Relaxed structures: Ra2LaBiO6

In Ra2LaBiO6, every Bi atom was replaced by P, As or Sb. Each began in the structure of Ra2LaBiO6, and the atoms and the lattice relaxed within its symmetry.

Ra2LaBiO6 (R-3), relaxed in optB88-vdW (VASP):
{"group": "R-3", "cell": {"a": 6.339, "c": 15.352}, "sites": [["Bi", "3b", 0, 0, 0.5], ["La", "3a", 0, 0, 0], ["O", "18f", 0.0185, 0.462, 0.2469], ["Ra", "6c", 0, 0, 0.2512]]}

Ra2LaBiO6 (R-3), relaxed in SOGGA (VASP):
{"group": "R-3", "cell": {"a": 6.26, "c": 15.163}, "sites": [["Bi", "3b", 0, 0, 0.5], ["La", "3a", 0, 0, 0], ["O", "18f", 0.0186, 0.463, 0.2468], ["Ra", "6c", 0, 0, 0.2512]]}

Ra2LaBiO6 (R-3), relaxed in r2SCAN (our DFT code):
{"group": "R-3", "cell": {"a": 6.308, "c": 15.332}, "sites": [["Bi", "3b", 0, 0, 0.5], ["La", "3a", 0, 0, 0], ["O", "18f", 0.0204, 0.47, 0.246], ["Ra", "6c", 0, 0, 0.2508]]}

Ra2LaPO6 (Fm-3m), relaxed in optB88-vdW (VASP):
{"group": "Fm-3m", "cell": {"a": 8.343}, "sites": [["La", "4a", 0, 0, 0], ["O", "24e", 0, 0, 0.2874], ["P", "4b", 0, 0, 0.5], ["Ra", "8c", 0.25, 0.25, 0.25]]}

Ra2LaPO6 (Fm-3m), relaxed in SOGGA (VASP):
{"group": "Fm-3m", "cell": {"a": 8.241}, "sites": [["La", "4a", 0, 0, 0], ["O", "24e", 0, 0, 0.2873], ["P", "4b", 0, 0, 0.5], ["Ra", "8c", 0.25, 0.25, 0.25]]}

Ra2LaPO6 (Fm-3m), relaxed in r2SCAN (our DFT code):
{"group": "Fm-3m", "cell": {"a": 8.319}, "sites": [["La", "4a", 0, 0, 0], ["O", "24e", 0, 0, 0.2888], ["P", "4b", 0, 0, 0.5], ["Ra", "8c", 0.25, 0.25, 0.25]]}

Ra2LaAsO6 (Fm-3m), relaxed in optB88-vdW (VASP):
{"group": "Fm-3m", "cell": {"a": 8.54}, "sites": [["As", "4b", 0, 0, 0.5], ["La", "4a", 0, 0, 0], ["O", "24e", 0, 0, 0.2776], ["Ra", "8c", 0.25, 0.25, 0.25]]}

Ra2LaAsO6 (Fm-3m), relaxed in SOGGA (VASP):
{"group": "Fm-3m", "cell": {"a": 8.433}, "sites": [["As", "4b", 0, 0, 0.5], ["La", "4a", 0, 0, 0], ["O", "24e", 0, 0, 0.2777], ["Ra", "8c", 0.25, 0.25, 0.25]]}

Ra2LaAsO6 (Fm-3m), relaxed in r2SCAN (our DFT code):
{"group": "Fm-3m", "cell": {"a": 8.498}, "sites": [["As", "4b", 0, 0, 0.5], ["La", "4a", 0, 0, 0], ["O", "24e", 0, 0, 0.2798], ["Ra", "8c", 0.25, 0.25, 0.25]]}

Ra2LaSbO6 (R-3), relaxed in optB88-vdW (VASP):
{"group": "R-3", "cell": {"a": 6.204, "c": 15.168}, "sites": [["La", "3a", 0, 0, 0], ["O", "18f", 0.026, 0.4962, 0.2437], ["Ra", "6c", 0, 0, 0.2503], ["Sb", "3b", 0, 0, 0.5]]}

Ra2LaSbO6 (R-3), relaxed in SOGGA (VASP):
{"group": "R-3", "cell": {"a": 6.135, "c": 14.993}, "sites": [["La", "3a", 0, 0, 0], ["O", "18f", 0.0257, 0.4941, 0.2439], ["Ra", "6c", 0, 0, 0.2502], ["Sb", "3b", 0, 0, 0.5]]}

Ra2LaSbO6 (R-3), held on the lattice of Ra2LaBiO6, relaxed in PBEsol (our DFT code):
{"group": "R-3", "cell": {"a": 6.275, "c": 15.194}, "sites": [["La", "3a", 0, 0, 0], ["O", "18f", 0.0277, 0.5022, 0.2439], ["Ra", "6c", 0, 0, 0.2511], ["Sb", "3b", 0, 0, 0.5]]}

Ra2LaSbO6 (R-3), held on the lattice of Ra2LaBiO6, relaxed in optB88-vdW (VASP):
{"group": "R-3", "cell": {"a": 6.34, "c": 15.344}, "sites": [["La", "3a", 0, 0, 0], ["O", "18f", 0.0276, 0.5037, 0.2439], ["Ra", "6c", 0, 0, 0.251], ["Sb", "3b", 0, 0, 0.5]]}
